Relaxed structures: Ni(001) on Hf-ended SrHfO3(101) (orthorhombic perovskite structure)

The metal film is strained to fit the substrate, and the learned potential PET-MAD placed it. DFT then relaxed the substrate's upper half and the film's two nearest planes, with the rest of the film rigid.

The substrate's slab alone (12 Hf, 36 O and 12 Sr atoms), relaxed in r2SCAN+rVV10:
60
Lattice="0 -8.1393 0 8.1563 0 0 0 0 28.196" pbc="T T F"
O 6.045 -7.808 5.519
O 6.045 -4.402 5.519
O 2.281 -3.724 5.5
O 2.281 -0.348 5.5
Sr 0.369 -2.035 5.574
Sr 4.061 -2.036 5.59
Sr 4.154 -6.105 5.717
Sr 7.92 -6.105 5.688
O 1.788 -6.105 7.154
O 0.062 -3.698 7.348
O 0.062 -0.373 7.348
O 5.749 -2.035 7.35
Hf 2.1 -8.119 7.498
Hf 2.1 -4.091 7.498
Hf 6.171 -4.058 7.513
Hf 6.171 -0.013 7.513
O 4.136 -7.763 7.739
O 4.136 -4.447 7.738
O 6.572 -6.105 7.79
O 2.399 -2.035 7.832
Sr 0.141 -2.035 9.475
Sr 4.247 -2.035 9.549
O 1.866 -7.838 9.585
O 1.866 -4.372 9.585
O 6.409 -3.755 9.592
O 6.409 -0.316 9.592
Sr 4.013 -6.105 9.701
Sr 8.139 -6.105 9.743
O 5.948 -6.104 11.268
O 4.13 -3.784 11.392
O 1.767 -2.034 11.365
O 4.131 -0.284 11.392
Hf 2.082 -4.062 11.611
Hf 6.18 -4.064 11.605
Hf 2.082 -0.006 11.611
Hf 6.181 -0.004 11.605
O 0.053 -7.83 11.862
O 2.426 -6.104 11.901
O 0.053 -4.377 11.863
O 6.386 -2.034 12.01
O 5.926 -7.823 13.66
O 5.925 -4.379 13.661
O 2.294 -3.724 13.673
Sr 4.248 -2.034 13.675
O 2.293 -0.346 13.673
Sr 0.014 -6.103 13.838
Sr 0.102 -2.033 13.752
Sr 4.053 -6.102 13.876
O 2.03 -6.103 15.45
O 0.045 -4.026 15.396
O 6.149 -2.032 15.401
O 0.045 -0.04 15.396
Hf 6.145 -8.102 15.587
Hf 6.145 -4.102 15.587
Hf 2.103 -4.004 15.608
Hf 2.103 -0.063 15.608
O 4.123 -8.088 15.782
O 4.123 -4.117 15.783
O 6.286 -6.102 15.917
O 2.034 -2.033 16.04

The strained film alone (40 Ni atoms), relaxed in r2SCAN+rVV10:
40
Lattice="0 -8.1393 0 8.1563 0 0 0 0 28.196" pbc="T T F"
Ni 7.541 -7.554 18.267
Ni 1.831 -6.74 18.267
Ni 4.278 -5.926 18.267
Ni 6.725 -5.112 18.267
Ni 1.016 -4.298 18.267
Ni 3.463 -3.484 18.267
Ni 5.91 -2.67 18.267
Ni 0.2 -1.856 18.267
Ni 2.647 -1.042 18.267
Ni 5.094 -0.229 18.267
Ni 3.462 -7.554 19.813
Ni 5.909 -6.74 19.813
Ni 0.2 -5.926 19.813
Ni 2.647 -5.112 19.813
Ni 5.094 -4.298 19.813
Ni 7.541 -3.484 19.813
Ni 1.831 -2.671 19.813
Ni 4.278 -1.857 19.813
Ni 6.725 -1.043 19.813
Ni 1.016 -0.229 19.813
Ni 7.539 -7.556 21.474
Ni 1.829 -6.742 21.474
Ni 4.276 -5.928 21.474
Ni 6.723 -5.114 21.474
Ni 1.014 -4.3 21.474
Ni 3.461 -3.486 21.474
Ni 5.907 -2.672 21.474
Ni 0.198 -1.858 21.474
Ni 2.645 -1.044 21.474
Ni 5.092 -0.23 21.474
Ni 3.461 -7.556 23.207
Ni 5.907 -6.742 23.207
Ni 0.198 -5.928 23.207
Ni 2.645 -5.114 23.207
Ni 5.092 -4.3 23.207
Ni 7.539 -3.486 23.207
Ni 1.829 -2.672 23.207
Ni 4.276 -1.858 23.207
Ni 6.723 -1.044 23.207
Ni 1.014 -0.231 23.207
